Relaxed crystal structures

ZnBeS2 (R3m), relaxed in HSE06+D3:
{"group": "R3m", "cell": {"a": 3.587, "c": 17.731}, "sites": [["Zn", "3a", 0, 0, 0], ["Be", "3a", 0, 0, 0.4986], ["S", "3a", 0, 0, 0.1298], ["S", "3a", 0, 0, 0.6148]]}
